Relaxed structures: P4/nmm ZrS(001) on Fm-3m SrO(100)

1 cell of ZrS(001) on 1 of SrO(100), with [010] along [011]; the film is strained by +1.4% and +1.4% in the plane and −1.8% along its normal. The learned potential PET-MAD placed the film on the substrate, for up to three pairs of terminations. DFT then relaxed up to 6 Å on each side of the interface, with the rest of the substrate held and the rest of the film rigid, and the same atoms of each slab alone.

The interface (7 O, 6 S, 7 Sr and 6 Zr atoms), relaxed in r2SCAN+rVV10:
26
Lattice="3.6408 0 0 0 3.6408 0 0 0 46.08" pbc="T T F"
Sr 3.64 0 6.7
O 1.819 1.816 6.77
Sr 1.821 1.822 9.25
O 3.639 0.001 9.251
Sr 0 0 11.831
O 1.82 1.82 11.831
O 0 0 14.405
Sr 1.82 1.82 14.405
Sr 0 0 16.98
O 1.82 1.82 16.98
O 0 0 19.548
Sr 1.822 1.821 19.554
Sr 0.001 0.001 22.097
O 1.821 1.819 22.11
S 3.637 3.635 24.953
Zr 1.818 1.816 25.398
Zr 3.61 3.622 27.518
S 1.79 1.802 28.008
S 3.622 3.624 30.321
Zr 1.801 1.804 30.866
Zr 3.622 3.625 32.983
S 1.801 1.804 33.526
S 3.622 3.61 35.823
Zr 1.8 1.788 36.482
Zr 3.613 3.609 38.443
S 1.793 1.789 39.137

The strained slab of P4/nmm ZrS(001) alone (6 S and 6 Zr atoms), relaxed in r2SCAN+rVV10:
12
Lattice="3.6408 0 0 0 3.6408 0 0 0 28" pbc="T T F"
S 3.619 3.623 6.923
Zr 1.799 1.804 7.56
Zr 3.62 3.62 9.604
S 1.8 1.799 10.11
S 3.62 3.625 12.4
Zr 1.8 1.805 12.945
Zr 3.62 3.626 15.062
S 1.8 1.805 15.606
S 3.62 3.611 17.902
Zr 1.799 1.789 18.561
Zr 3.612 3.61 20.523
S 1.791 1.79 21.216
